Relaxed structures: amorphous As46Ga9S45

A learned potential made each cell by melting and quenching, and set its density. DFT then relaxed only the atoms.

A cell of the glass (As37Ga7S36), relaxed in r2SCAN-D3:
80
Lattice="12.7441 0 0 0 12.7441 0 0 0 12.7441" pbc="T T T"
S 10.672 5.033 0.033
S 4.391 6.43 0.034
S 6.94 3.91 0.077
Ga 6.657 6.178 0.275
S 12.61 8.127 0.523
S 0.085 12.734 0.598
As 5.542 9.544 0.825
S 3.256 2.242 0.87
As 12.329 2.173 0.906
S 1.162 5.111 1.095
As 3.763 11.172 1.313
As 7.626 0.149 1.474
As 9.367 7.667 1.687
Ga 3.258 6.008 1.838
S 9.389 2.96 2.065
As 7.148 3.547 2.253
S 7.323 7.085 2.314
S 6.165 1.475 2.494
As 7.059 10.698 2.528
Ga 0.451 7.982 2.708
As 9.581 10.003 2.725
As 9.63 0.896 2.882
As 2.636 2.463 3.001
S 12.489 10.074 3.031
As 0.178 2.595 3.291
S 2.686 7.784 3.281
S 3.695 4.399 3.519
As 3.233 10.206 3.506
As 0.46 0.117 3.754
As 10.126 6.938 4.025
S 12.259 6.408 4.054
As 5.614 10.363 4.497
As 2.874 0.523 4.668
S 8.82 1.633 4.812
S 9.653 9.272 4.937
S 9.097 5.547 5.148
S 5.195 6.955 5.143
Ga 11.867 10.179 5.215
As 5.971 0.048 5.411
S 12.082 12.426 5.639
Ga 3.976 5.226 5.822
As 8.46 12.458 5.919
S 5.549 3.577 6.245
S 2.282 1.807 6.33
S 0.061 8.703 6.613
As 6.73 7.12 6.752
S 2.211 5.208 7.142
Ga 4.238 2.036 7.498
S 2.681 10.631 7.529
S 5.405 0.112 7.585
As 6.871 4.757 7.685
S 10.616 1.781 7.891
As 8.415 1.222 7.972
As 10.301 4.018 8.281
As 0.669 10.01 8.328
S 5.381 7.686 8.539
S 8.632 9.286 8.932
As 9.992 11.026 8.896
As 3.038 4.916 9.222
As 3.993 10.795 9.32
S 3.782 2.779 9.542
As 5.387 5.656 9.519
S 1.427 8.198 9.599
S 8.531 12.567 9.712
S 0.96 0.349 9.944
S 8.746 3.986 9.933
As 12.108 3.914 9.985
As 3.252 8.89 10.719
As 2.904 12.447 10.947
As 11.525 6.115 10.979
As 11.268 10.4 10.991
Ga 7.934 9.261 11.102
As 11.881 0.071 11.264
S 7.904 7.056 11.399
As 10.224 3.191 11.51
S 6.092 10.555 11.669
As 0.99 6.679 11.994
As 2.102 10.513 12.29
S 9.501 10.449 12.377
As 1.56 3.234 12.545

A cell of the glass (As37Ga7S36), relaxed in r2SCAN-D3:
80
Lattice="12.7441 0 0 0 12.7441 0 0 0 12.7441" pbc="T T T"
As 6.481 9.671 0.054
S 9.574 5.208 0.415
S 0.376 6.835 0.43
As 4.195 4.453 0.638
As 8.153 11.5 0.581
S 0.573 10.659 0.682
S 8.053 2.146 1.123
S 3.59 1.572 1.414
S 7.591 8.138 1.426
S 3.718 10.853 1.536
As 5.171 0.029 1.809
As 9.444 9.647 1.799
As 6.071 4.812 2.214
As 9.622 1.18 2.434
S 1.774 4.658 2.761
As 11.154 3.09 2.97
As 2.519 6.718 3.289
As 2.459 11.867 3.306
As 6.235 8.439 3.425
S 5.561 3.061 3.571
S 8.529 10.684 3.616
S 11.923 7.639 3.737
S 12.712 1.732 3.826
As 4.993 6.306 3.836
S 4.501 12.399 4.076
As 12.465 9.745 4.161
As 8.034 0.93 4.33
As 2.217 9.685 4.432
As 7.536 3.332 4.629
Ga 1.226 3.451 4.585
S 7.753 7.523 4.767
As 10.291 4.322 5.011
As 9.13 9.291 5.343
S 2.304 6.749 5.533
Ga 0.038 6.764 5.641
S 2.978 2.962 5.878
S 9.574 0.651 5.964
S 12.371 4.521 5.967
As 5.806 10.278 6.618
As 12.19 9.917 6.694
As 1.622 12.514 6.84
As 9.786 2.693 6.861
As 1.946 10.088 6.89
As 4.051 0.591 7.112
As 7.322 2.997 7.08
S 8.051 10.268 7.054
S 11.83 7.839 7.369
S 5.133 8.307 7.59
S 7.56 5.188 7.703
Ga 2.366 3.269 8
S 5.286 11.665 8.295
S 2.146 5.45 8.426
S 0.226 2.278 8.504
S 3.968 1.943 8.93
As 0.866 0.172 9.2
S 11.436 12.157 9.191
As 8.474 5.135 9.738
As 4.867 8.575 9.772
S 11.756 5.341 10.077
As 4.723 6.093 10.176
S 1.094 9.036 10.158
As 2.815 10.339 10.247
S 8.296 3.047 10.254
As 1.351 5.779 10.518
Ga 12.483 3.203 10.572
As 7.236 8.718 10.652
S 8.877 11.9 11.185
As 11.064 12.249 11.404
S 1.668 3.786 11.542
As 6.782 6.421 11.56
S 10.533 8.547 11.642
As 3.919 1.494 11.844
S 5.367 3.382 11.778
S 5.346 12.552 11.83
S 11.309 1.917 12.039
Ga 11.154 6.402 12.164
Ga 0.012 8.818 12.211
Ga 9.334 3.155 12.327
As 4.432 6.744 12.517
As 2.407 11.522 12.5

A cell of the glass (As37Ga7S36), relaxed in r2SCAN-D3:
80
Lattice="12.7441 0 0 0 12.7441 0 0 0 12.7441" pbc="T T T"
S 8.686 4.202 0.247
Ga 3.712 11.097 0.238
S 5.628 12.318 0.403
Ga 9.904 2.401 0.759
S 1.728 12.181 0.825
S 2.644 5.664 1
As 5.495 3.224 1.164
S 3.666 9.214 1.547
As 8.601 7.695 1.744
As 3.39 2.085 1.817
S 8.664 0.951 1.925
As 0.597 10.574 1.87
As 11.33 12.094 2.187
As 4.378 5.191 2.367
S 10.514 8.855 2.353
S 11.248 2.974 2.831
As 12.585 1.202 3.003
As 9.638 5.859 3.219
As 4.489 0.48 3.37
As 7.612 10.846 3.428
As 2.659 3.781 3.491
S 7.996 4.415 3.634
S 7.072 8.597 3.578
Ga 9.103 2.356 3.684
As 3.671 9.746 3.697
As 10.152 10.537 3.77
S 1.612 10.847 3.988
S 5.962 1.954 4.196
As 3.009 7.323 4.241
S 2.984 0.666 5.045
S 0.902 7.467 4.976
As 5.963 5.852 5.243
S 9.621 7.004 5.203
S 6.968 11.231 5.502
S 9.277 1.422 5.689
As 3.409 2.791 5.658
As 7.582 7.727 5.672
Ga 7.141 0.77 5.788
Ga 0.832 9.53 5.822
S 4.325 7.268 6.125
S 1.239 2.801 6.439
S 11.589 10.344 6.661
S 6.862 4.695 6.996
As 12.368 12.446 7.026
S 12.086 5.565 7.055
As 1.458 4.851 7.376
S 2.382 9.926 7.432
As 4.713 12.063 7.713
S 6.121 1.078 7.82
S 2.981 0.459 8.549
As 11.336 3.935 8.471
As 5.16 4.684 8.473
As 1.453 11.542 8.674
As 8.978 12.099 8.655
S 11.122 0.239 8.842
As 5.222 7.081 9.069
As 9.244 9.708 9.399
S 9.698 5.054 9.51
As 0.616 4.72 9.699
As 11.67 10.133 9.691
As 5.452 10.835 9.894
S 3.247 6.792 10.109
S 12.545 8.119 10.191
As 6.656 4.013 10.458
S 1.521 2.897 10.61
As 7.008 6.497 10.75
S 3.509 10.339 10.825
As 8.524 0.025 11.036
As 6.021 0.224 11.022
S 4.77 3.729 11.749
Ga 10.25 5.16 11.707
As 8.777 10.403 11.764
S 11.364 1.788 11.916
Ga 4.01 5.999 12.036
As 11.214 10.75 12.117
S 9.855 7.42 12.235
As 11.955 8.297 12.379
As 0.403 2.986 12.625
S 12.314 5.081 12.638
S 5.947 7.02 12.605

A cell of the glass (As36Ga8S36), relaxed in r2SCAN-D3:
80
Lattice="12.7401 0 0 0 12.7401 0 0 0 12.7401" pbc="T T T"
As 11.061 8.654 0.225
As 0.32 4.601 0.287
S 4.797 7.677 0.36
S 2.555 4.68 0.634
S 8.009 0.179 0.762
As 10.633 1.712 1.047
S 1.226 7.955 1.088
S 1.418 11.871 1.231
S 4.954 11.848 1.267
As 0.202 2.457 1.584
As 5.567 2.643 1.982
As 5.13 6.188 2.028
S 10.831 7.318 2.14
S 3.301 1.919 2.179
S 8.197 4.689 2.221
As 0.064 6.281 2.26
As 6.54 0.3 2.427
As 7.488 6.798 2.489
As 2.804 8.989 2.472
As 3.199 12.371 2.58
S 8.496 10.265 3.343
As 10.677 10.844 3.344
S 10.357 0.445 3.451
S 3.707 7.261 3.642
S 11.32 3.755 4.277
Ga 8.907 4.155 4.334
S 1.672 9.495 4.391
As 2.665 2.609 4.487
S 1.249 0.903 4.892
Ga 11.744 1.498 4.921
As 6.874 6.833 4.929
S 5.372 10.527 4.857
S 7.903 2.28 4.983
S 5.309 5.177 5.087
Ga 3.705 9.11 5.321
S 4.352 1.652 5.525
S 10.82 10.392 5.545
As 8.587 9.906 5.628
As 0.14 4.807 5.726
S 8.774 5.977 5.664
Ga 6.083 3.204 5.93
S 7.956 11.891 6.539
As 5.721 11.694 6.784
As 10.866 1.759 7.241
S 4.433 8.27 7.335
As 11.423 5.874 7.433
As 0.273 2.963 7.456
S 2.686 5.071 7.731
S 12.522 7.783 7.686
As 2.505 11.701 7.878
S 6.279 3.312 8.203
As 6.767 5.482 8.341
As 0.054 11.134 8.28
As 5.591 9.842 8.552
Ga 3.761 6.666 8.881
S 2.941 0.888 8.997
S 9.32 9.357 9.004
As 12.156 0.666 9.051
As 12.177 4.37 9.312
S 8.75 5.296 9.464
Ga 11.378 8.5 9.539
As 3.481 10.387 9.741
As 1.811 4.648 9.783
S 5.52 6.156 10.139
S 6.195 12.606 10.133
S 0.043 10.199 10.317
S 1.985 6.967 10.403
As 10.229 12.68 10.412
As 9.076 2.126 10.554
As 8.013 8.809 10.715
As 4.019 12.618 10.746
As 11.089 6.834 11.329
As 8.666 6.499 11.382
Ga 6.99 1.24 11.759
S 10.086 3.204 12.155
As 0.925 0.815 12.503
S 5.586 2.838 12.512
Ga 2.849 6.722 12.52
As 11.39 12.444 12.557
S 8.996 9.534 12.655

A cell of the glass (As37Ga7S36), relaxed in r2SCAN-D3:
80
Lattice="12.7441 0 0 0 12.7441 0 0 0 12.7441" pbc="T T T"
As 10.716 3.517 0.312
S 10.131 12.008 0.33
S 4.752 5.635 0.437
Ga 3.722 10.935 0.936
S 0.985 1.632 0.977
As 6.614 4.809 1.447
As 2.061 3.569 1.485
S 9.421 8.863 1.568
As 0.36 10.284 1.718
As 7.261 1.202 1.842
S 5.629 2.758 1.855
S 0.181 4.779 2.008
S 5.582 10.514 2.19
As 9.638 10.989 2.296
S 2.106 11.54 2.418
S 2.473 7.033 3.108
S 11.683 11.198 3.225
S 9.537 5.582 3.403
Ga 8.783 7.723 3.388
As 6.319 12.179 3.427
As 5.565 5.783 3.519
S 2.695 3.094 3.609
As 0.359 7.483 3.671
S 8.153 2.04 3.799
As 11.986 3.812 3.829
As 10.26 1.504 4.094
As 0.894 1.92 4.238
S 6.638 7.654 4.174
As 4.253 0.343 4.667
As 3.223 7.947 5.077
S 10.267 8.532 5.103
As 6.654 4.394 5.207
S 12.65 5.616 5.191
Ga 10.377 6.235 5.396
S 1.065 8.604 5.499
As 5.303 2.377 5.682
S 9.245 11.415 6.156
S 3.183 6.014 6.289
As 9.878 2.119 6.401
As 5.298 11.855 6.612
As 1.233 1.727 6.704
As 0.297 12.134 6.763
As 8.974 9.29 6.91
As 11.97 3.166 7.045
As 5.285 5.475 7.031
As 6.836 1.024 7.055
S 9.322 5.799 7.276
S 2.157 10.974 7.361
As 4.106 3.348 7.615
Ga 10.047 12.702 7.826
As 3.577 12.445 8.295
S 10.59 9.243 8.431
S 5.778 8.406 8.482
S 12.098 12.506 8.742
S 7.411 3.745 8.766
Ga 10.819 5.703 8.924
As 5.842 2.159 9.024
S 0.144 6.538 9.132
S 11.16 3.34 9.251
As 6.882 10.221 9.288
S 8.692 0.328 9.578
Ga 9.012 2.539 9.846
S 3.857 5.852 9.926
As 4.56 11.065 10.21
As 1.127 3.528 10.475
As 5.155 7.617 10.517
Ga 9.833 8.774 10.513
As 3.111 9.058 10.545
S 9.632 6.354 10.802
As 0.644 5.891 11.209
S 7.784 9.564 11.204
As 4.867 4.345 11.3
S 3.154 2.888 11.393
S 11.714 9.076 11.739
As 12.447 2.08 11.935
S 4.36 12.365 11.947
S 8.803 2.997 12.037
As 12.078 11.242 12.272
As 11.169 5.923 12.441
S 2.816 9.068 12.73

A cell of the glass (As37Ga7S36), relaxed in r2SCAN-D3:
80
Lattice="12.7441 0 0 0 12.7441 0 0 0 12.7441" pbc="T T T"
S 7.4 0.355 0.225
S 1.82 0.698 0.217
S 7.654 6.978 0.737
As 8.776 11.372 0.715
Ga 5.978 5.365 0.803
S 12.105 10.871 1.144
As 1.617 11.391 1.096
S 7.181 3.524 1.189
S 11.787 2.611 1.399
As 11.437 4.795 1.357
S 3.642 7.981 1.517
As 5.048 9.647 1.907
As 0.805 5.638 2.265
As 7.031 8.135 2.44
As 12.583 7.87 2.516
Ga 5.995 2.38 2.621
S 3.673 2.486 2.608
As 4.38 6.05 2.574
As 9.087 9.289 3.116
As 9.898 4.894 3.305
S 1.598 11.876 3.294
As 3.856 12.229 3.335
S 6.944 0.457 3.379
S 10.671 0.281 3.47
As 12.215 1.901 3.541
As 10.501 7.271 3.721
S 5.955 6.831 3.929
S 4.57 10.141 4.05
As 0.858 4.616 4.475
As 3.679 2.614 4.841
S 5.963 3.238 4.838
As 11.322 3.806 4.936
As 12.318 8.302 4.981
As 7.922 10.42 5.113
S 3.751 0.385 5.407
As 6.816 1.192 5.537
Ga 10.251 0.261 5.668
As 1.056 6.543 5.963
S 8.838 2.003 6.067
S 7.299 8.62 6.331
S 9.665 10.936 6.417
S 7.648 5.268 6.484
S 12.07 0.785 6.962
S 12.737 5.458 7.6
As 6.526 11.507 7.837
As 9.257 5.915 7.881
S 12.306 8.962 7.886
S 5.782 2.947 7.996
As 5.897 5.224 7.964
As 1.017 10.635 8.22
S 2.902 9.275 8.28
As 7.744 9.38 8.46
As 10.003 3.605 8.661
As 10.816 1.151 8.751
S 2.988 0.432 8.934
As 4.595 10.367 9.106
Ga 4.026 2.419 9.25
Ga 12.655 7.102 9.168
S 7.057 0.174 9.392
S 5.849 8.547 9.467
S 2.572 4.083 9.706
As 7.59 5.769 9.759
S 12.397 1.824 10.166
As 8.067 3.336 10.199
S 10.697 7.016 10.37
As 10.989 10.773 10.489
As 0.717 10.921 10.635
As 11.488 3.897 10.676
S 1.553 7.084 10.678
Ga 3.139 0.315 11.182
S 4.431 11.024 11.33
Ga 6.691 11.78 11.327
S 4.679 2.088 11.511
S 5.018 5.495 11.492
As 3.345 4.032 11.796
S 7.987 10.014 11.803
S 9.592 3.474 11.869
As 11.054 8.604 11.881
As 0.842 8.745 11.941
As 10.954 12.241 12.479
